Relaxed structures from a DFT study of Rh on Si's site at the 90° Shockley partial in Si (Fd-3m)

They can include metastable forms and reference structures, such as a clean host or a free molecule. Learned potentials proposed many of the starting structures, and made any amorphous part.

The defect in the dipole's cell (RhSi575, net moment 1 μB), relaxed in r2SCAN:
576
Lattice="18.8602 -18.9094 0.0129 21.0645 18.9094 -0.0214 0 0 15.3992" pbc="T T T"
Si 21.817 -15.346 0.014
Si 21.731 -12.989 0.012
Si 17.273 -12.214 0.009
Si 23.917 -12.158 0.013
Si 10.542 -9.876 0.009
Si 17.257 -9.846 0.009
Si 23.901 -9.815 0.012
Si 19.486 -9.055 0.011
Si 19.528 -6.694 0.014
Si 26.138 -6.694 0.01
Si 8.26 -5.882 0.007
Si 15.073 -5.901 0.007
Si 21.76 -5.898 0.013
Si 28.35 -5.939 0.032
Si 34.846 -3.69 0.009
Si 15.175 -3.533 0.009
Si 21.874 -3.541 0.016
Si 3.677 -2.756 0.013
Si 17.452 -2.76 0.012
Si 24.111 -2.743 0.013
Si 17.749 -0.41 0.021
Si 24.388 -0.395 0.002
Si 1.061 0.395 0.012
Si 19.99 0.394 0.008
Si 20.259 2.745 0.015
Si 26.965 2.725 0.015
Si 7.333 2.794 0.001
Si 13.741 2.892 0.02
Si 29.275 3.428 0.039
Si 22.505 3.545 0.018
Si 15.952 3.599 0.012
Si 29.339 5.825 0.016
Si 16.014 5.933 0.01
Si 22.614 5.903 0.01
Si 31.587 6.627 -0.01
Si 18.226 6.702 0.007
Si 24.856 6.684 0.014
Si 18.25 9.047 0.003
Si 24.89 9.049 0.004
Si 11.641 9.069 -0.012
Si 13.848 9.826 0.015
Si 20.456 9.844 -0.002
Si 27.126 9.829 0.009
Si 13.829 12.161 0.036
Si 20.424 12.199 -0.009
Si 27.103 12.205 -0.004
Si 16.037 12.898 -0.002
Si 22.631 12.994 -0.01
Si 22.534 15.353 -0.017
Si 28.415 -3.601 0.05
Si 30.625 -2.887 0.124
Si 3.332 -0.398 0.071
Si 7.621 0.43 0.071
Si 13.351 0.609 0.269
Si 31.027 -0.609 0.528
Si 11.134 0.616 1.258
Si 33.249 -0.605 1.605
Si 11.724 -3.425 1.807
Si 10.573 2.868 1.761
Si 16.294 -16.155 1.916
Si 18.5 -15.351 1.929
Si 18.409 -12.994 1.931
Si 25.018 -12.957 1.924
Si 13.882 -12.265 1.928
Si 20.619 -12.2 1.934
Si 13.889 -9.87 1.924
Si 20.595 -9.843 1.934
Si 27.186 -9.817 1.911
Si 16.13 -9.067 1.937
Si 29.406 -9.099 1.93
Si 9.429 -9.045 1.937
Si 22.804 -9.041 1.938
Si 29.407 -6.781 1.94
Si 16.172 -6.69 1.942
Si 22.84 -6.691 1.94
Si 9.437 -6.638 1.926
Si 18.422 -5.91 1.941
Si 25.055 -5.907 1.934
Si 11.69 -5.826 1.868
Si 25.151 -3.555 1.942
Si 4.832 -3.533 1.943
Si 18.531 -3.546 1.948
Si 33.74 -2.884 1.9
Si 20.785 -2.753 1.942
Si 14.064 -2.703 1.913
Si 21.033 -0.399 1.946
Si 27.559 -0.419 1.946
Si 23.288 0.402 1.923
Si 37.659 0.392 1.861
Si 23.599 2.75 1.945
Si 4.064 2.763 1.929
Si 16.967 2.75 1.943
Si 32.702 3.368 1.907
Si 19.193 3.54 1.944
Si 6.217 3.61 1.904
Si 12.708 3.729 1.924
Si 32.705 5.787 1.907
Si 19.297 5.894 1.934
Si 25.972 5.887 1.94
Si 12.73 6.037 1.932
Si 14.947 6.733 1.933
Si 21.52 6.695 1.936
Si 8.337 6.77 1.865
Si 28.262 9.032 1.934
Si 14.954 9.06 1.936
Si 21.556 9.054 1.927
Si 17.159 9.825 1.933
Si 23.779 9.848 1.927
Si 17.13 12.162 1.931
Si 23.756 12.212 1.92
Si 19.312 12.984 1.915
Si 25.979 13.009 1.922
Si 19.219 15.337 1.904
Si 21.399 16.144 1.906
Si 21.046 18.498 1.897
Si 31.602 -6.024 2.006
Si 27.365 -2.782 1.965
Si 7.056 -2.704 1.954
Si 14.535 -0.374 2.017
Si 4.461 0.415 1.994
Si 16.757 0.396 1.973
Si 30.351 2.629 2.006
Si 25.88 3.519 1.955
Si 28.237 6.634 1.957
Si 31.585 -3.703 2.063
Si 6.779 -0.338 2.105
Si 29.77 0.319 2.264
Si 11.235 -0.341 3.469
Si 34.237 0.33 3.617
Si 36.547 -0.422 3.749
Si 9.461 3.684 3.696
Si 15.054 -13.016 3.848
Si 26.088 -9.069 3.844
Si 12.776 -9.035 3.843
Si 12.797 -6.634 3.824
Si 34.815 -3.608 3.849
Si 10.663 -2.649 3.756
Si 1.067 0.402 3.826
Si 33.97 2.695 3.801
Si 13.681 2.783 3.833
Si 36.192 3.526 3.818
Si 9.444 6.009 3.767
Si 31.601 6.63 3.844
Si 20.417 12.191 3.84
Si 27.147 12.254 3.844
Si 16.022 12.954 3.846
Si 22.621 12.987 3.841
Si 22.521 15.344 3.831
Si 18.106 16.145 3.819
Si 19.627 -16.147 3.856
Si 21.816 -15.343 3.864
Si 21.724 -12.992 3.86
Si 17.279 -12.217 3.855
Si 23.918 -12.194 3.858
Si 10.546 -9.874 3.856
Si 17.261 -9.851 3.857
Si 23.888 -9.851 3.859
Si 19.487 -9.062 3.86
Si 19.527 -6.701 3.863
Si 26.096 -6.742 3.858
Si 28.311 -6.041 3.858
Si 15.061 -5.873 3.866
Si 21.752 -5.904 3.865
Si 8.324 -5.803 3.861
Si 28.332 -3.734 3.869
Si 15.138 -3.495 3.875
Si 21.861 -3.549 3.866
Si 8.311 -3.386 3.852
Si 3.654 -2.762 3.857
Si 24.087 -2.757 3.866
Si 17.435 -2.747 3.877
Si 3.309 -0.405 3.86
Si 17.727 -0.397 3.941
Si 24.294 -0.402 3.868
Si 13.435 0.424 3.91
Si 19.996 0.394 3.906
Si 26.508 0.373 3.851
Si 20.267 2.745 3.871
Si 26.972 2.704 3.895
Si 7.285 2.895 3.856
Si 15.9 3.547 3.863
Si 22.513 3.544 3.871
Si 29.348 5.82 3.904
Si 15.99 5.899 3.859
Si 22.624 5.907 3.86
Si 18.209 6.674 3.859
Si 24.867 6.696 3.861
Si 11.639 6.77 3.855
Si 18.242 9.022 3.852
Si 11.638 9.089 3.862
Si 24.907 9.068 3.852
Si 13.859 9.804 3.87
Si 20.446 9.834 3.851
Si 27.149 9.86 3.854
Si 13.849 12.123 3.891
Si 30.472 -2.886 3.991
Si 29.308 3.421 3.959
Si 7.692 0.604 4.122
Si 29.903 -0.637 4.458
Si 9.898 0.608 5.125
Si 27.728 -0.609 5.572
Si 10.437 2.853 5.63
Si 11.715 -3.435 5.741
Si 33.435 -0.432 5.665
Si 37.663 0.394 5.682
Si 8.35 6.75 5.718
Si 19.219 15.343 5.745
Si 21.076 18.508 5.732
Si 16.283 -16.156 5.771
Si 18.493 -15.358 5.783
Si 18.404 -12.999 5.785
Si 25.015 -12.942 5.798
Si 13.935 -12.209 5.775
Si 20.614 -12.208 5.788
Si 20.588 -9.851 5.789
Si 13.916 -9.832 5.767
Si 27.193 -9.826 5.765
Si 22.796 -9.057 5.785
Si 29.399 -9.064 5.797
Si 9.43 -9.049 5.785
Si 16.152 -9.049 5.782
Si 16.189 -6.681 5.782
Si 22.826 -6.71 5.791
Si 29.401 -6.742 5.805
Si 9.436 -6.647 5.783
Si 31.612 -6.017 5.821
Si 18.436 -5.905 5.789
Si 25.037 -5.938 5.786
Si 11.685 -5.833 5.763
Si 25.105 -3.602 5.795
Si 4.816 -3.546 5.775
Si 18.548 -3.547 5.793
Si 27.316 -2.893 5.782
Si 20.802 -2.751 5.799
Si 33.709 -2.797 5.755
Si 7.026 -2.705 5.769
Si 14.027 -2.698 5.824
Si 21.085 -0.402 5.822
Si 4.296 0.408 5.814
Si 23.328 0.401 5.824
Si 16.952 2.745 5.793
Si 4.064 2.774 5.779
Si 23.602 2.753 5.8
Si 19.187 3.53 5.792
Si 25.874 3.529 5.802
Si 32.848 3.506 5.763
Si 6.224 3.631 5.8
Si 12.651 3.584 5.76
Si 12.697 5.931 5.769
Si 19.295 5.887 5.784
Si 25.97 5.895 5.79
Si 32.779 5.879 5.763
Si 14.913 6.687 5.785
Si 21.519 6.688 5.784
Si 28.229 6.656 5.808
Si 14.939 9.024 5.792
Si 21.555 9.048 5.775
Si 28.259 9.045 5.785
Si 17.146 9.809 5.77
Si 23.777 9.84 5.776
Si 17.126 12.151 5.755
Si 23.75 12.204 5.765
Si 19.308 12.985 5.761
Si 25.971 12.999 5.765
Si 21.403 16.149 5.754
Si 31.591 -3.698 5.856
Si 6.512 -0.372 5.881
Si 16.6 0.402 5.866
Si 30.625 2.68 5.857
Si 14.273 -0.336 5.957
Si 31.252 0.375 6.034
Si 9.805 -0.372 7.311
Si 34.829 -3.644 7.642
Si 10.41 -2.68 7.597
Si 36.696 -0.418 7.649
Si 26.851 0.332 7.625
Si 34.486 0.377 7.586
Si 9.457 3.68 7.591
Si 9.436 6.005 7.647
Si 19.623 -16.149 7.713
Si 21.814 -15.347 7.717
Si 15.065 -12.997 7.708
Si 21.73 -12.989 7.714
Si 17.288 -12.202 7.713
Si 23.916 -12.158 7.715
Si 10.55 -9.866 7.711
Si 17.265 -9.836 7.713
Si 23.899 -9.816 7.714
Si 12.786 -9.054 7.695
Si 19.493 -9.049 7.716
Si 26.107 -9.033 7.692
Si 12.82 -6.667 7.675
Si 19.534 -6.688 7.72
Si 26.136 -6.694 7.711
Si 8.26 -5.882 7.706
Si 15.078 -5.897 7.709
Si 21.766 -5.895 7.722
Si 28.348 -5.93 7.73
Si 28.397 -3.589 7.74
Si 8.185 -3.508 7.696
Si 15.18 -3.53 7.712
Si 21.882 -3.535 7.728
Si 3.676 -2.753 7.715
Si 17.459 -2.757 7.719
Si 24.123 -2.744 7.728
Si 17.763 -0.409 7.735
Si 24.512 -0.406 7.688
Si 1.053 0.396 7.721
Si 20.013 0.391 7.734
Si 20.264 2.742 7.72
Si 27.035 2.695 7.685
Si 34.002 2.711 7.696
Si 7.33 2.795 7.701
Si 13.738 2.892 7.721
Si 29.345 3.407 7.744
Si 22.51 3.54 7.722
Si 36.213 3.546 7.691
Si 15.949 3.599 7.713
Si 29.366 5.814 7.718
Si 16.013 5.934 7.711
Si 22.616 5.9 7.712
Si 31.607 6.64 7.691
Si 18.224 6.701 7.704
Si 24.858 6.681 7.713
Si 11.639 6.75 7.689
Si 18.25 9.046 7.696
Si 24.891 9.048 7.703
Si 11.64 9.076 7.7
Si 13.853 9.816 7.716
Si 20.455 9.847 7.697
Si 27.125 9.835 7.706
Si 13.84 12.146 7.733
Si 20.423 12.203 7.687
Si 27.102 12.21 7.694
Si 16.032 12.93 7.67
Si 22.63 12.999 7.69
Si 22.532 15.357 7.684
Si 18.115 16.132 7.667
Si 30.616 -2.888 7.812
Si 3.328 -0.396 7.778
Si 7.618 0.431 7.77
Si 13.347 0.609 7.969
Si 31.102 -0.621 8.166
Si 11.13 0.616 8.957
Si 33.258 -0.652 9.314
Si 11.723 -3.425 9.507
Si 10.571 2.867 9.461
Si 16.299 -16.153 9.636
Si 18.505 -15.349 9.64
Si 18.413 -12.991 9.638
Si 25.021 -12.949 9.626
Si 13.89 -12.258 9.632
Si 20.623 -12.195 9.639
Si 13.894 -9.864 9.628
Si 20.603 -9.838 9.639
Si 27.191 -9.803 9.616
Si 16.135 -9.063 9.64
Si 29.404 -9.068 9.639
Si 9.43 -9.042 9.637
Si 22.814 -9.031 9.642
Si 16.177 -6.685 9.645
Si 22.858 -6.681 9.646
Si 9.437 -6.636 9.627
Si 18.428 -5.905 9.646
Si 25.076 -5.889 9.642
Si 11.69 -5.825 9.569
Si 4.831 -3.532 9.643
Si 33.772 -2.917 9.577
Si 14.063 -2.703 9.613
Si 23.409 0.386 9.634
Si 37.665 0.395 9.605
Si 23.628 2.741 9.634
Si 4.066 2.767 9.631
Si 16.965 2.752 9.643
Si 32.719 3.384 9.616
Si 19.192 3.542 9.642
Si 25.912 3.493 9.626
Si 6.219 3.615 9.606
Si 12.706 3.729 9.625
Si 32.716 5.799 9.614
Si 19.296 5.897 9.632
Si 25.985 5.87 9.625
Si 12.73 6.036 9.633
Si 28.242 6.642 9.639
Si 14.947 6.732 9.635
Si 21.519 6.696 9.632
Si 8.339 6.78 9.568
Si 28.263 9.038 9.625
Si 14.954 9.058 9.639
Si 21.555 9.056 9.625
Si 17.157 9.829 9.619
Si 23.778 9.849 9.624
Si 17.127 12.167 9.604
Si 23.755 12.213 9.618
Si 19.311 12.983 9.613
Si 25.978 13.011 9.621
Si 19.212 15.334 9.596
Si 21.395 16.144 9.609
Si 21.053 18.498 9.625
Si 29.41 -6.74 9.652
Si 31.614 -6.024 9.694
Si 31.612 -3.706 9.748
Si 18.543 -3.541 9.654
Si 25.185 -3.54 9.656
Si 27.405 -2.76 9.68
Si 7.055 -2.703 9.654
Si 20.802 -2.748 9.653
Si 14.531 -0.374 9.715
Si 21.109 -0.4 9.654
Si 27.743 -0.424 9.682
Si 4.463 0.418 9.696
Si 16.751 0.398 9.672
Si 30.406 2.586 9.725
Si 6.78 -0.337 9.805
Si 29.999 0.214 9.998
Si 11.232 -0.341 11.166
Si 34.139 0.291 11.352
Si 9.461 3.685 11.396
Si 12.773 -9.036 11.544
Si 26.127 -9.002 11.547
Si 12.796 -6.634 11.525
Si 34.833 -3.663 11.527
Si 10.661 -2.649 11.455
Si 36.505 -0.451 11.473
Si 1.081 0.407 11.539
Si 33.935 2.665 11.522
Si 13.681 2.782 11.531
Si 36.173 3.505 11.531
Si 9.445 6.01 11.466
Si 31.595 6.632 11.542
Si 24.871 6.688 11.546
Si 18.239 9.03 11.546
Si 24.908 9.063 11.544
Si 20.445 9.834 11.549
Si 27.148 9.861 11.548
Si 20.415 12.19 11.54
Si 27.146 12.253 11.541
Si 16.03 12.917 11.536
Si 22.62 12.985 11.541
Si 22.516 15.341 11.533
Si 18.108 16.127 11.522
Si 19.639 -16.14 11.563
Si 21.827 -15.331 11.567
Si 15.04 -13.032 11.554
Si 21.74 -12.975 11.562
Si 17.27 -12.225 11.56
Si 23.935 -12.165 11.56
Si 10.546 -9.873 11.558
Si 17.259 -9.856 11.56
Si 23.922 -9.81 11.561
Si 19.489 -9.059 11.562
Si 19.537 -6.697 11.565
Si 26.175 -6.651 11.564
Si 15.059 -5.873 11.566
Si 21.767 -5.893 11.568
Si 28.397 -5.869 11.573
Si 8.323 -5.803 11.56
Si 15.136 -3.495 11.574
Si 21.891 -3.537 11.574
Si 28.532 -3.503 11.587
Si 8.31 -3.387 11.552
Si 3.651 -2.764 11.559
Si 17.432 -2.745 11.575
Si 24.129 -2.738 11.58
Si 30.714 -2.582 11.641
Si 3.318 -0.405 11.566
Si 17.733 -0.396 11.629
Si 24.444 -0.393 11.601
Si 13.43 0.424 11.606
Si 20.007 0.394 11.585
Si 26.725 0.37 11.629
Si 20.273 2.746 11.563
Si 26.989 2.722 11.585
Si 7.287 2.895 11.556
Si 15.899 3.549 11.562
Si 22.523 3.541 11.554
Si 29.292 3.454 11.622
Si 29.344 5.84 11.583
Si 15.991 5.901 11.56
Si 22.626 5.905 11.552
Si 18.207 6.681 11.555
Si 11.638 6.773 11.554
Si 11.637 9.093 11.56
Si 13.857 9.807 11.571
Si 13.843 12.127 11.593
Rh 31.527 -0.382 11.746
Si 7.695 0.605 11.821
Si 9.9 0.607 12.825
Si 10.439 2.852 13.329
Si 11.713 -3.435 13.44
Si 33.339 -0.649 13.363
Si 37.648 0.381 13.381
Si 8.354 6.757 13.415
Si 21.07 18.504 13.429
Si 16.28 -16.166 13.473
Si 18.491 -15.359 13.484
Si 18.406 -12.998 13.485
Si 25.02 -12.937 13.497
Si 13.891 -12.254 13.475
Si 20.619 -12.199 13.487
Si 13.894 -9.863 13.466
Si 20.6 -9.839 13.487
Si 27.199 -9.817 13.462
Si 16.135 -9.068 13.48
Si 29.401 -9.05 13.49
Si 9.426 -9.049 13.484
Si 22.814 -9.033 13.484
Si 16.179 -6.694 13.48
Si 22.861 -6.679 13.489
Si 29.408 -6.724 13.5
Si 9.434 -6.647 13.482
Si 31.606 -5.988 13.517
Si 18.428 -5.912 13.485
Si 25.081 -5.881 13.487
Si 11.683 -5.833 13.462
Si 31.61 -3.658 13.534
Si 18.543 -3.552 13.487
Si 4.816 -3.55 13.474
Si 25.201 -3.531 13.499
Si 33.795 -2.922 13.487
Si 20.797 -2.752 13.49
Si 27.435 -2.758 13.509
Si 7.026 -2.707 13.468
Si 14.023 -2.698 13.522
Si 21.079 -0.402 13.498
Si 27.899 -0.441 13.545
Si 4.308 0.411 13.515
Si 23.319 0.405 13.488
Si 30.448 2.592 13.524
Si 16.954 2.745 13.489
Si 4.072 2.776 13.479
Si 23.597 2.756 13.491
Si 32.732 3.401 13.463
Si 19.189 3.534 13.484
Si 25.865 3.538 13.491
Si 6.229 3.636 13.499
Si 12.653 3.582 13.458
Si 32.722 5.808 13.462
Si 12.699 5.928 13.464
Si 19.295 5.892 13.48
Si 25.964 5.901 13.484
Si 14.913 6.689 13.485
Si 21.521 6.687 13.477
Si 28.222 6.662 13.496
Si 14.937 9.028 13.494
Si 21.555 9.047 13.472
Si 28.255 9.048 13.48
Si 17.146 9.804 13.473
Si 23.779 9.835 13.471
Si 17.125 12.144 13.463
Si 23.75 12.2 13.463
Si 19.307 12.978 13.464
Si 25.971 12.995 13.465
Si 19.214 15.334 13.454
Si 21.398 16.145 13.456
Si 6.519 -0.373 13.581
Si 16.596 0.403 13.553
Si 14.27 -0.336 13.651
Si 30.322 0.176 13.665
Si 9.809 -0.372 15.012
Si 34.382 0.335 15.213
Si 10.41 -2.68 15.297
Si 36.634 -0.429 15.314
Si 9.459 3.679 15.288
Si 9.437 6.003 15.342
Si 19.627 -16.151 15.407
Si 15.047 -13.017 15.402
Si 12.778 -9.062 15.392
Si 26.108 -9.033 15.389
Si 12.816 -6.673 15.372
Si 8.185 -3.508 15.396
Si 26.655 0.379 15.367
Si 33.955 2.675 15.37
Si 36.178 3.525 15.379
Si 11.642 6.745 15.382
Si 18.113 16.127 15.379
